Relaxed surfaces of Se6AlIn2K2Cs (C2)

Miller indices refer to the conventional cell with roughly a = 11.3 Å, b = 11.3 Å, c = 23.3 Å, beta = 90.3°. A slab's termination, or an adsorbate's site, needn't be the most stable one. Unless it was free, the lattice is the bulk crystal's, which may come from another functional.

A (001) slab (4 Al, 4 Cs, 8 In, 8 K and 24 Se atoms), relaxed in r2SCAN+rVV10:
48
Lattice="7.9946 0 0 -0.0608 7.9943 0 0 0 37.5462" pbc="T T F"
Se 7.79 2.094 8.212
Se 3.697 2.193 8.158
Cs 7.758 6.38 8.94
Cs 3.674 6.222 8.998
In 5.718 2.201 9.735
In 1.775 2.189 9.871
Se 5.869 4.365 11.148
Se 5.761 0.127 11.297
Se 1.569 4.331 11.334
Se 1.78 0.152 11.505
Al 3.84 0.274 12.72
In 3.772 4.245 12.659
K 7.558 2.244 13.243
K 7.543 6.243 13.385
Se 4.055 2.166 14.179
Se 3.966 6.355 14.177
Se 0.066 0.322 15.879
Se 0.094 4.178 15.923
K 3.486 4.274 16.712
K 3.566 0.251 16.823
Al 7.838 2.225 17.315
In 7.777 6.272 17.463
Se 5.744 2.377 18.453
Se 1.748 2.287 18.773
Se 5.557 6.125 18.773
Se 1.808 6.284 19.093
In 5.747 0.352 20.083
Al 1.7 0.383 20.232
K 7.693 4.089 20.723
K 3.722 4.04 20.835
Se 3.651 0.647 21.623
Se 7.79 0.591 21.667
Se 5.799 4.536 23.369
Se 1.61 4.593 23.367
K 5.721 0.118 24.161
K 1.721 0.103 24.303
Al 7.713 4.364 24.826
In 3.691 4.326 24.887
Se 7.608 2.303 26.041
Se 3.793 2.124 26.213
Se 7.551 6.283 26.249
Se 3.795 6.424 26.398
In 1.65 2.313 27.675
In 1.632 6.256 27.811
Cs 5.668 4.243 28.548
Cs 5.856 0.334 28.606
Se 1.569 0.333 29.335
Se 1.639 4.235 29.388

A (001) slab (8 Al, 8 Cs, 16 In, 16 K and 48 Se atoms), relaxed in r2SCAN+rVV10:
96
Lattice="7.9946 0 0 -0.0608 7.9943 0 0 0 60.7739" pbc="T T F"
Se 7.772 2.069 8.212
Se 3.682 2.181 8.16
Cs 7.741 6.359 8.939
Cs 3.659 6.213 8.995
In 5.702 2.186 9.738
In 1.758 2.174 9.87
Se 5.853 4.352 11.148
Se 5.745 0.108 11.298
Se 1.554 4.316 11.331
Se 1.766 0.136 11.504
Al 3.823 0.256 12.721
In 3.755 4.236 12.66
K 7.539 2.23 13.235
K 7.53 6.23 13.393
Se 4.042 2.153 14.173
Se 3.944 6.341 14.184
Se 0.046 0.339 15.881
Se 0.069 4.132 15.925
K 3.456 4.228 16.711
K 3.551 0.272 16.818
Al 7.809 2.21 17.359
In 7.766 6.257 17.416
Se 5.736 2.368 18.536
Se 5.519 6.111 18.674
Se 1.673 2.255 18.873
Se 1.85 6.246 18.975
In 5.736 0.284 20.079
Al 1.683 0.276 20.229
K 7.674 4.392 20.728
K 3.709 4.012 20.824
Se 3.636 0.487 21.619
Se 7.777 0.118 21.67
Se 1.596 4.107 23.393
Se 5.794 4.079 23.392
K 5.715 0.633 24.182
K 1.695 0.641 24.314
Al 7.697 4.323 24.849
In 3.689 4.365 24.899
Se 7.526 6.412 25.995
Se 3.795 6.6 26.16
Se 7.578 2.436 26.33
Se 3.784 2.308 26.467
In 1.612 6.426 27.53
In 1.646 2.489 27.913
Cs 5.67 4.429 28.648
Cs 5.773 0.471 28.688
Se 1.57 0.306 29.292
Se 1.62 4.618 29.357
Se 3.817 2.438 31.417
Se 7.5 2.355 31.482
Cs 3.597 6.487 32.125
Cs 7.633 6.559 32.086
In 1.687 2.448 32.861
In 5.625 2.443 33.244
Se 1.491 4.584 34.306
Se 1.651 0.385 34.444
Se 5.782 4.628 34.614
Se 5.626 0.363 34.779
Al 3.536 0.518 35.925
In 3.548 4.505 35.875
K 7.834 2.482 36.459
K 7.796 6.502 36.592
Se 3.306 2.41 37.381
Se 3.247 6.608 37.382
Se 7.326 0.566 39.104
Se 7.665 4.422 39.154
K 3.195 4.522 39.95
K 3.605 0.496 40.046
Al 7.469 2.468 40.545
In 7.447 6.521 40.695
Se 5.444 2.68 41.798
Se 1.453 2.473 41.901
Se 5.28 6.348 42.1
Se 1.536 6.537 42.238
Al 1.423 0.614 43.415
In 5.47 0.602 43.358
K 7.45 4.336 43.955
K 3.413 4.271 44.063
Se 3.343 0.883 44.849
Se 7.545 0.831 44.893
Se 1.333 4.841 46.601
Se 5.522 4.775 46.59
K 5.445 0.366 47.381
K 1.444 0.344 47.539
In 3.418 4.57 48.114
Al 7.432 4.608 48.052
Se 7.329 2.549 49.27
Se 3.516 2.37 49.443
Se 7.27 6.528 49.476
Se 3.518 6.669 49.626
In 1.371 2.557 50.904
In 1.353 6.501 51.036
Cs 5.573 0.578 51.835
Cs 5.396 4.489 51.779
Se 1.281 0.576 52.562
Se 1.364 4.481 52.614

A (11-1) slab (8 Al, 8 Cs, 16 In, 16 K and 48 Se atoms), relaxed in r2SCAN+rVV10 with the first 39 atoms held:
96
Lattice="7.9946 0 0 0.202 24.4812 0 0 0 31.1223" pbc="T T F"
Se 7.777 5.292 12.394
K 4.053 4.379 12.623
Cs 6.12 16.419 12.724
Se 2.068 15.811 13.126
K 0.287 8.405 13.343
Se 3.752 7.508 13.563
Al 1.872 1.187 13.695
In 5.924 1.244 13.688
Se 7.971 19.564 13.766
Se 4.244 19.468 13.997
Se 0.204 24.21 14.017
In 2.059 18.116 14.264
Se 3.995 24.373 14.349
Al 7.918 4.474 14.639
Se 1.938 11.106 14.659
Se 6.229 10.828 14.797
Se 1.862 3.137 15.089
In 3.996 9.593 15.082
Se 5.917 3.314 15.247
K 2.084 21.856 15.347
K 6.103 21.995 15.29
Cs 4.045 13.778 15.775
Cs 8.08 13.836 15.83
Se 0.12 6.443 16.01
K 3.645 5.723 16.35
Se 1.957 17.035 16.599
Cs 6.161 17.658 16.565
K 0.246 9.532 17.204
K 3.861 1.756 17.444
Se 3.695 8.82 17.551
Se 4.173 20.346 17.607
Se 7.963 20.517 17.684
K 7.893 1.968 17.771
In 2.033 19.034 18.234
Se 2.036 12.172 18.3
Se 1.983 23.824 18.344
Se 6.181 23.83 18.315
Se 6.012 11.848 18.384
In 7.899 5.701 18.501
Cs 6.558 16.15 7.875
Se 0.245 3.77 8.352
Se 1.863 14.612 8.62
Cs 8.051 11.651 8.727
Cs 4.094 11.894 8.743
K 3.539 3.485 8.82
K 0.489 6.789 9.594
Se 3.784 6.368 9.903
Se 4.257 17.659 10.003
Se 8.057 17.991 10.161
In 2.066 16.356 10.499
K 8.161 23.876 10.605
Se 2.118 9.695 10.674
In 7.972 3.267 10.76
Se 6.059 9.376 10.752
Se 2.09 21.314 10.913
Se 6.244 21.306 10.886
K 4.154 23.654 11.08
Se 5.798 1.828 11.174
Al 3.985 8.206 11.246
Se 2.076 1.784 11.419
In 4.16 19.796 11.388
Al 0.18 19.968 11.415
Se 7.924 13.161 11.827
Se 4.236 13.231 11.914
In 2.103 11.822 12.203
In 6.058 11.449 12.308
Se 5.707 4.366 18.845
Al 3.916 10.808 18.864
Se 2.03 4.309 19.011
In 4.104 22.43 19.019
Al 8.069 22.478 18.95
Se 4.214 15.644 19.128
Se 7.915 15.602 19.113
In 2.076 14.351 19.756
In 6.062 14.001 19.863
Se 7.682 7.853 19.983
K 4.023 7.045 20.292
Cs 6.036 18.476 20.69
Se 2.034 18.266 20.764
K 0.281 11.047 21.016
Se 3.65 10.097 21.162
Al 1.848 3.849 21.346
Se 7.89 22.027 21.33
In 5.823 3.924 21.392
In 2.025 20.656 21.352
Se 4.184 21.954 21.621
K 5.828 0.145 21.699
K 2.054 24.464 21.724
Se 7.938 2.439 21.761
Al 7.86 6.562 21.912
Se 3.737 2.495 21.972
In 3.954 12.435 22.099
Se 1.867 13.802 22.297
Se 6.255 13.361 22.39
Se 1.911 5.828 22.67
Se 5.872 5.993 22.928

A (110) slab (8 Al, 8 Cs, 16 In, 16 K and 48 Se atoms), relaxed in r2SCAN+rVV10 with the first 48 atoms held:
96
Lattice="7.9946 0 0 0.2629 23.2291 0 0 0 32.7978" pbc="T T F"
Se 8.024 15.558 12.448
Se 5.917 0.003 12.521
In 2.094 13.976 12.483
Se 6.242 18.483 14.126
K 4.124 21.042 14.089
Se 2.043 18.468 14.151
K 3.645 1.921 14.35
Se 0.12 2.712 14.264
In 3.996 5.993 14.415
Cs 6.12 13.215 14.416
In 4.141 16.966 14.394
Al 8.141 17.017 14.351
Se 6.229 7.252 14.549
Se 1.938 7.56 14.51
K 8.156 21.137 14.468
Se 2.068 12.508 14.596
Se 5.966 23.074 16.184
In 7.899 1.197 16.376
K 0.246 5.242 16.401
Cs 4.045 9.722 16.437
In 2.059 14.315 16.425
Se 7.971 15.847 16.427
Se 2.3 22.955 16.369
Se 3.695 4.456 16.496
Cs 8.08 9.758 16.508
Se 4.244 15.68 16.614
Se 8.198 20.156 18.182
Se 6.012 7.046 18.273
Se 2.036 7.38 18.299
Se 1.957 12.531 18.279
K 3.992 1.777 18.383
Al 3.922 5.898 18.414
Al 2.074 21.64 18.353
In 6.126 21.695 18.366
Se 7.716 2.715 18.464
Cs 6.161 13.132 18.451
Se 3.995 20.202 18.548
K 2.084 17.497 18.67
K 6.103 17.646 18.661
Al 7.857 1.208 20.319
Se 3.691 4.428 20.293
Se 7.886 10.318 20.305
Se 4.173 15.331 20.313
Se 2.064 23.028 20.307
K 0.226 5.347 20.377
In 6.011 8.554 20.372
In 2.074 8.937 20.381
Se 4.203 10.382 20.388
Se 6.035 23.048 8.159
Se 3.749 4.842 8.313
Se 2.45 22.91 8.406
K 0.523 5.23 8.55
In 7.981 0.763 8.86
Cs 4.074 10.053 9.029
Cs 0.154 10.073 9.068
K 4.071 2.073 10.067
Se 2.023 12.93 10.103
Se 6.091 7.267 10.205
Al 3.993 5.996 10.271
Se 2.1 7.581 10.307
Al 2.166 21.673 10.432
In 6.149 21.744 10.398
Se 7.765 2.742 10.46
Cs 6.242 13.246 10.531
Se 0.266 20.203 10.471
Se 4.061 20.218 10.694
K 2.127 17.601 10.959
K 6.168 17.852 11.003
Se 3.793 4.604 12.242
Se 4.233 15.471 12.268
Se 2.15 23.135 12.326
Al 7.924 1.281 12.383
K 0.309 5.439 12.406
In 6.086 8.645 12.411
In 2.119 9.076 12.459
Se 4.279 10.498 12.496
Se 7.924 10.468 12.486
Se 7.954 15.451 20.411
In 2.034 13.874 20.505
Se 6.077 23.127 20.502
K 4.065 20.808 21.718
K 8.103 20.948 21.797
In 3.931 6.355 21.993
Se 6.175 18.415 22.015
Se 2.002 18.358 22.079
Se 7.992 2.445 22.247
K 3.173 2.043 22.348
Al 8.057 16.929 22.296
In 4.131 16.85 22.411
Se 6.247 7.081 22.51
Se 1.799 7.501 22.548
Se 2.008 12.478 22.685
Cs 6.033 12.814 22.779
In 1.99 14.628 24.018
Se 7.82 15.84 24.386
Se 4.211 15.62 24.662

A (011) slab (12 Al, 12 Cs, 24 In, 24 K and 72 Se atoms), relaxed in r2SCAN+rVV10 with the first 84 atoms held:
144
Lattice="11.349 0 0 0.3704 25.8143 0 0 0 34.0418" pbc="T T F"
Se 7.315 8.412 12.608
K 4.354 14.1 12.609
Se 10.33 14.984 12.554
K 8.793 17.878 12.71
Se 10.154 2.213 12.82
Al 10.347 21.575 12.801
Se 4.242 2.6 13.104
Cs 1.647 8.907 13.054
Se 6.045 19.787 13.257
In 0.288 12.91 13.395
Se 0.37 19.709 13.418
In 5.757 0.58 13.675
Se 4.403 11.028 13.999
Cs 1.537 4.556 14.159
In 4.611 17.839 14.171
Se 4.436 24.475 14.164
Se 10.136 11.052 14.337
K 3.297 21.399 14.417
Se 7.407 5.148 14.466
In 5.831 8.954 14.652
Se 6.199 15.867 14.706
In 8.687 2.947 14.818
Se 9.132 22.211 14.78
K 10.596 25.184 14.846
K 0.523 16.689 14.937
K 7.168 12.741 15.071
Se 1.979 13.715 15.205
Se 4.313 7.003 15.366
In 7.479 20.276 15.353
Se 1.642 1.272 15.527
Cs 10.182 7.611 15.64
Se 7.258 0.991 15.717
Al 3.157 11.74 15.925
Se 8.986 18.294 16.069
Se 3.103 18.505 16.171
Al 3.258 25.133 16.161
Se 7.477 9.651 16.523
Cs 4.397 3.328 16.607
Al 7.418 16.581 16.638
Se 1.759 23.314 16.593
Se 10.079 3.984 16.72
Se 1.565 10.113 16.651
K 11.567 20.387 16.731
Se 5.89 21.077 17.232
In 3.033 8.09 17.312
K 7.736 23.817 17.321
Se 8.632 14.633 17.364
In 0.214 2.043 17.56
Se 4.656 12.527 17.621
Se 1.64 5.955 17.675
K 10.029 11.643 17.677
K 3.118 15.421 17.777
Al 4.672 19.118 17.869
Se 4.85 25.57 17.887
Cs 7.322 6.45 18.121
Se 9.917 0.143 18.171
Se 0.37 17.33 18.324
In 5.962 10.453 18.462
Se 6.045 17.252 18.485
In 0.453 23.938 18.742
Se 10.078 8.571 19.066
Cs 7.211 2.099 19.226
In 10.285 15.382 19.238
Se 10.11 22.018 19.231
Se 4.462 8.595 19.405
Se 1.732 2.691 19.533
K 8.971 18.942 19.484
In 0.157 6.497 19.719
Se 0.525 13.41 19.773
Se 3.457 19.754 19.847
In 3.012 0.49 19.885
K 4.922 22.727 19.913
K 6.197 14.232 20.004
K 1.494 10.284 20.138
Se 7.654 11.258 20.272
Se 9.987 4.546 20.433
In 1.804 17.819 20.42
Se 7.687 24.629 20.595
Cs 4.508 5.154 20.707
Se 1.954 24.348 20.785
Al 8.832 9.283 20.992
Se 3.312 15.837 21.136
Se 8.778 16.048 21.238
Al 8.933 22.676 21.228
Se 0.523 22.334 8.105
Se 9.825 13.668 8.852
Se 9.963 1.394 9.185
Cs 6.953 6.933 9.416
In 10.82 20.56 9.483
K 9.667 24.197 9.683
Se 0.455 18.271 9.762
K 4.974 1.574 9.9
In 10.973 11.748 9.926
Se 3.713 24.684 9.885
Cs 11.022 4.474 10.094
K 1.078 15.257 10.098
K 5.428 18.507 10.187
In 2.021 22.903 10.216
Se 10.191 9.394 10.327
Se 7.328 3.789 10.498
Se 7.158 16.035 10.512
Cs 4.758 10.06 10.659
Al 8.62 14.343 10.903
Al 8.627 1.793 11.011
Se 3.305 20.758 11.021
Se 8.813 21.001 11.004
Se 1.782 12.161 11.28
Se 4.058 6.331 11.433
Se 7.255 12.492 11.615
Al 1.775 19.055 11.6
K 5.865 22.907 11.628
Se 7.561 25.739 11.617
K 1.68 0.39 12.225
Se 0.343 23.437 12.232
In 8.705 10.493 12.252
Se 2.97 17.071 12.286
In 5.766 4.671 12.454
K 5.68 17.989 21.622
Se 7.393 20.821 21.616
Se 1.786 7.185 21.726
Se 7.318 7.598 21.701
Al 1.907 13.995 21.709
Cs 10.045 0.907 21.823
Se 4.303 1.439 21.905
K 1.728 21.503 22.148
Se 3.268 12.239 22.157
Se 11.446 18.688 22.209
K 9.58 12.967 22.3
K 5.141 9.852 22.419
In 8.535 5.369 22.455
Al 10.757 16.502 22.465
Se 6.972 3.462 22.589
In 6.203 25.364 22.644
Se 10.305 10.009 22.734
Cs 1.305 3.763 23.009
Se 10.455 23.152 23.007
In 11.1 7.662 23.179
Se 4.483 23.376 23.258
Se 0.492 14.821 23.566
In 6.36 21.816 23.723
Se 7.418 0.274 24.591
Se 10.082 5.889 24.567
In 8.708 23.776 24.745
Se 7.645 21.753 25.888

A (20-3) slab (12 Al, 12 Cs, 24 In, 24 K and 72 Se atoms), relaxed in r2SCAN+rVV10 with the first 72 atoms held:
144
Lattice="11.2629 0 0 5.6315 28.5805 0 0 0 32.0795" pbc="T T F"
Se 7.041 23.395 12.554
Se 4.28 13.702 12.72
Al 8.462 25.324 12.704
Se 9.825 13.18 12.802
Se 6.953 27.199 12.809
Se 5.565 0.863 12.989
In 11.303 15.28 13.102
Se 10.026 17.511 13.077
In 4.223 3.041 13.382
Cs 4.376 17.083 13.624
Se 11.364 4.804 13.717
K 12.888 11.777 13.719
K 12.888 26.723 13.748
Se 5.732 5.115 13.75
Cs 4.376 21.417 13.843
In 9.855 6.878 14.085
Se 10.026 20.989 14.391
In 11.303 23.22 14.366
Se 11.196 9.056 14.478
Se 6.953 11.3 14.659
Se 15.543 24.798 14.748
Se 9.825 25.32 14.666
Al 8.462 13.175 14.763
K 8.523 3.421 14.947
Se 7.041 15.105 14.913
K 5.415 8.372 14.966
Se 12.966 15.001 15.06
In 5.675 26.955 15.066
In 8.533 17.222 15.153
Se 9.645 0.354 15.254
Se 2.864 2.792 15.595
Se 6.93 19.208 15.555
Al 1.361 4.667 15.746
Cs 12.747 18.692 15.933
K 10.081 28.484 15.948
Se 2.729 6.613 16.04
Se 8.182 6.613 16.04
K 4.449 13.322 16.131
Cs 7.115 23.114 16.146
Al 12.624 8.558 16.334
Se 2.864 10.433 16.485
Se 12.562 22.598 16.525
Se 9.645 12.871 16.826
In 14.164 24.584 16.927
In 11.307 14.851 17.014
Se 7.334 26.805 17.02
K 5.415 4.854 17.113
K 8.523 9.804 17.133
Se 12.672 26.701 17.166
Al 8.462 0.05 17.316
Se 9.912 17.008 17.331
Se 6.953 1.925 17.421
Se 4.194 16.486 17.413
Se 11.196 4.17 17.601
In 5.671 18.586 17.713
Se 4.394 20.817 17.689
In 9.855 6.348 17.994
Cs 10.008 20.389 18.236
Se 5.732 8.11 18.329
K 7.257 15.083 18.331
K 1.626 1.448 18.36
Se 11.364 8.422 18.362
Cs 10.008 24.723 18.455
In 4.223 10.184 18.697
Se 15.657 24.295 19.002
In 5.671 26.526 18.978
Se 5.565 12.362 19.09
Se 9.825 0.046 19.278
Se 12.584 14.607 19.271
Al 14.094 16.482 19.375
Se 9.912 28.104 19.36
Se 12.672 18.411 19.525
Se 4.046 9.969 8.087
Se 4.482 14.459 8.568
In 5.184 12.07 8.806
Se 5.933 1.346 9.091
Cs 10.246 13.885 9.101
K 6.459 8.695 9.811
In 4.772 3.389 9.878
Se 5.647 5.728 9.886
Se 9.653 21.245 10.042
Se 12.465 8.068 10.096
Al 2.701 9.799 10.119
Se 12.676 11.83 10.318
Se 7.326 11.856 10.256
K 10.875 5.354 10.414
In 2.885 13.935 10.566
K 3.374 0.072 10.689
Se 9.718 25.644 10.695
In 10.697 23.348 10.846
Se 12.621 15.961 10.928
Se 14.359 28.102 11.139
Al 7.204 1.219 11.186
Se 2.605 3.294 11.272
Cs 7.246 15.754 11.288
K 15.815 25.317 11.378
Se 8.409 3.316 11.513
K 10.191 9.983 11.509
Cs 12.333 19.645 11.506
Al 7.059 5.243 11.767
Se 6.476 19.318 11.822
Se 8.452 7.197 11.916
Se 4.179 9.59 12.076
Se 12.867 23.343 12.212
In 8.259 21.029 12.329
In 5.754 11.622 12.391
K 10.984 1.49 12.497
K 2.84 6.583 12.467
K 2.84 6.642 19.612
K 10.984 11.735 19.583
In 5.754 1.603 19.688
In 13.89 20.777 19.751
Se 7.236 18.463 19.867
Se 4.179 3.635 20.003
Se 8.452 6.028 20.164
Al 7.059 7.982 20.313
Se 12.108 22.488 20.257
K 10.191 3.242 20.57
Se 8.409 9.909 20.567
Cs 6.702 22.161 20.574
K 10.183 16.489 20.701
Se 2.605 9.932 20.807
Cs 12.877 26.052 20.791
Al 7.204 12.006 20.894
Se 8.727 13.704 20.94
In 5.066 18.458 21.234
Se 6.989 25.845 21.152
K 3.374 13.154 21.391
Se 4.086 16.162 21.384
In 8.517 27.871 21.513
K 10.875 7.872 21.666
Se 1.413 1.396 21.762
Se 7.326 1.37 21.824
Al 2.701 3.426 21.961
Se 1.202 5.158 21.983
Se 15.284 20.56 22.037
Se 5.647 7.497 22.194
In 4.772 9.836 22.202
K 6.459 4.531 22.268
Se 5.933 11.88 22.989
Cs 15.877 27.921 22.978
In 5.184 1.156 23.273
Se 10.114 27.347 23.512
Se 4.046 3.256 23.993

A (20-3) slab (20 Al, 20 Cs, 40 In, 40 K and 120 Se atoms), relaxed in r2SCAN+rVV10 with the first 72 atoms held:
240
Lattice="11.2629 0 0 5.6315 28.5805 0 0 0 41.3028" pbc="T T F"
Se 12.672 26.701 17.166
Al 8.462 0.05 17.316
Se 9.912 17.008 17.331
Se 6.953 1.925 17.421
Se 4.194 16.486 17.413
Se 11.196 4.17 17.601
In 5.671 18.586 17.713
Se 4.394 20.817 17.689
In 9.855 6.348 17.994
Cs 10.008 20.389 18.236
Se 5.732 8.11 18.329
K 7.257 15.083 18.331
K 1.626 1.448 18.36
Se 11.364 8.422 18.362
Cs 10.008 24.723 18.455
In 4.223 10.184 18.697
Se 15.657 24.295 19.002
In 5.671 26.526 18.978
Se 5.565 12.362 19.09
Se 9.825 0.046 19.278
Se 12.584 14.607 19.271
Al 14.094 16.482 19.375
Se 9.912 28.104 19.36
Se 12.672 18.411 19.525
K 2.891 6.728 19.558
K 11.046 11.678 19.578
In 5.675 1.681 19.677
Se 7.334 18.307 19.671
In 14.164 20.528 19.764
Se 4.014 3.66 19.865
Se 8.495 6.099 20.206
Se 12.562 22.514 20.166
Al 6.992 7.973 20.357
Cs 7.115 21.998 20.545
K 10.081 3.21 20.56
Se 2.551 9.919 20.651
Se 8.361 9.919 20.651
K 10.081 16.628 20.743
Cs 12.747 26.421 20.758
Al 6.992 11.865 20.946
Se 8.495 13.739 21.096
Se 6.93 25.905 21.136
Se 4.014 16.178 21.437
In 8.533 27.891 21.538
Se 7.334 1.531 21.632
In 5.675 18.157 21.626
K 11.046 8.16 21.725
K 2.891 13.11 21.745
Se 1.409 1.427 21.778
Al 2.831 3.356 21.928
Se 4.28 20.315 21.943
Se 1.321 5.232 22.032
Se 9.825 19.793 22.025
Se 5.565 7.476 22.213
In 11.303 21.893 22.325
Se 10.026 24.124 22.301
In 4.223 9.654 22.606
Cs 15.639 23.695 22.848
Se 11.364 11.416 22.941
K 12.888 18.39 22.943
K 7.257 4.755 22.972
Se 5.732 11.728 22.974
Cs 15.639 28.03 23.067
In 9.855 13.49 23.309
In 5.671 1.252 23.589
Se 10.026 27.601 23.614
Se 11.196 15.668 23.702
Se 4.194 3.352 23.889
Se 6.953 17.913 23.882
Se 9.912 2.83 23.972
Al 8.462 19.788 23.987
Se 7.041 21.718 24.137
Se 4.074 10.026 8.04
Se 4.526 14.526 8.54
In 5.222 12.131 8.731
Cs 10.36 13.98 9.058
Se 6.004 1.412 9.182
K 6.533 8.743 9.722
In 4.805 3.449 9.928
Se 5.617 5.81 9.943
Se 9.582 21.268 9.875
Se 12.484 8.176 10.092
Al 2.755 9.879 10.09
Se 7.397 11.912 10.13
Se 12.762 11.924 10.328
K 10.87 5.484 10.423
In 2.998 14.007 10.596
Se 9.477 25.551 10.629
In 10.633 23.339 10.775
Se 12.75 16.059 10.92
K 3.634 0.064 10.964
Al 7.309 1.373 11.248
Cs 7.25 15.806 11.225
Se 14.435 28.228 11.18
Se 2.64 3.286 11.308
K 15.881 25.422 11.32
Cs 12.281 19.659 11.367
Se 8.465 3.483 11.534
K 10.212 10.077 11.544
Se 6.32 19.321 11.723
Al 7.048 5.365 11.829
Se 8.44 7.318 11.975
Se 4.264 9.658 12.018
In 8.126 21.021 12.1
Se 12.825 23.346 12.109
In 5.873 11.669 12.294
K 2.857 6.654 12.437
K 11.067 1.571 12.563
Se 6.915 23.337 12.559
Se 9.919 13.269 12.695
Se 4.463 13.782 12.711
Al 8.349 25.23 12.724
Se 7.017 27.232 12.89
In 11.383 15.376 13.045
Se 10.011 17.533 13.077
Se 5.81 1.119 13.185
In 4.222 3.136 13.446
Se 11.385 4.883 13.706
K 12.989 11.816 13.686
K 12.908 26.766 13.66
Se 5.666 5.256 13.785
Cs 4.474 17.142 13.777
Cs 4.259 21.388 13.894
In 9.892 6.96 14.123
Se 9.905 20.946 14.116
In 11.259 23.119 14.255
Se 11.205 9.144 14.531
Se 7.196 11.263 14.467
Se 9.847 25.255 14.603
Al 8.587 13.218 14.684
Se 15.49 24.804 14.711
K 8.491 3.426 14.934
K 5.408 8.462 14.943
Se 7.105 15.082 14.9
Se 13.011 15.04 15.023
In 5.636 26.947 15.082
In 8.539 17.235 15.157
Se 9.697 0.399 15.314
Se 2.794 2.801 15.566
Se 6.97 19.23 15.592
Al 1.349 4.719 15.75
Cs 12.709 18.72 15.907
K 10.068 28.453 15.928
Se 8.191 6.639 16.041
Se 2.741 6.644 16.053
K 4.518 13.327 16.101
Cs 7.117 23.068 16.086
Al 12.639 8.588 16.351
Se 12.549 22.562 16.418
Se 2.879 10.466 16.489
Se 9.758 12.852 16.738
In 14.147 24.57 16.913
In 11.348 14.879 16.991
Se 7.328 26.76 17.012
K 5.432 4.87 17.134
K 8.533 9.83 17.137
K 8.533 10.009 24.165
K 5.432 14.969 24.169
In 11.348 4.959 24.312
Se 12.96 21.659 24.291
In 8.515 23.848 24.39
Se 9.758 6.986 24.565
Se 2.879 9.372 24.814
Se 6.917 25.857 24.885
Al 12.639 11.25 24.952
K 4.518 6.511 25.202
Se 2.741 13.194 25.25
Cs 12.749 25.351 25.217
Se 8.191 13.199 25.262
Cs 1.446 1.118 25.396
K 4.436 19.966 25.375
Al 12.612 15.119 25.553
Se 6.97 0.609 25.711
Se 14.057 17.037 25.737
Se 9.697 19.439 25.989
In 8.539 2.604 26.146
In 11.268 21.471 26.221
Se 1.748 4.798 26.28
Se 7.105 4.756 26.403
K 5.408 11.377 26.36
K 8.491 16.412 26.368
Al 8.587 6.62 26.619
Se 9.858 23.615 26.592
Se 15.478 23.164 26.7
Se 7.196 8.575 26.836
Se 11.205 10.694 26.772
In 5.627 25.3 27.048
In 9.892 12.878 27.179
Se 15.536 27.472 27.187
Cs 9.891 27.03 27.409
Cs 4.474 2.696 27.525
Se 5.666 14.582 27.518
K 1.727 8.022 27.617
Se 11.385 14.955 27.597
K 7.276 21.653 27.643
In 4.222 16.703 27.857
Se 5.81 18.719 28.117
Se 10.011 2.305 28.226
In 11.383 4.462 28.258
Se 12.649 21.187 28.413
Se 4.463 6.056 28.592
Se 9.919 6.569 28.608
Al 13.98 23.188 28.579
K 11.067 18.267 28.74
Se 12.547 25.082 28.743
K 2.857 13.184 28.866
In 5.873 8.169 29.008
Se 7.193 25.073 29.194
In 13.757 27.398 29.203
Se 4.264 10.18 29.285
Se 8.44 12.52 29.328
Al 7.048 14.473 29.474
Se 6.32 0.517 29.58
K 10.212 9.761 29.759
Se 8.465 16.355 29.768
Cs 1.018 0.179 29.936
Se 13.903 16.552 29.994
K 10.25 22.997 29.983
Cs 7.25 4.032 30.078
Al 7.309 18.465 30.055
Se 8.804 20.191 30.123
K 14.897 19.774 30.339
Se 1.487 3.779 30.383
In 5.002 25.08 30.527
In 2.998 5.831 30.707
Se 15.108 22.867 30.674
K 10.87 14.354 30.879
Se 12.762 7.914 30.975
Se 7.397 7.926 31.173
Al 2.755 9.959 31.213
Se 12.484 11.662 31.211
Se 5.617 14.028 31.359
In 4.805 16.389 31.375
Se 15.214 27.151 31.428
K 6.533 11.095 31.581
Se 6.004 18.426 32.121
Cs 10.36 5.858 32.245
In 5.222 7.707 32.571
Se 4.526 5.312 32.763
Se 4.074 9.812 33.263
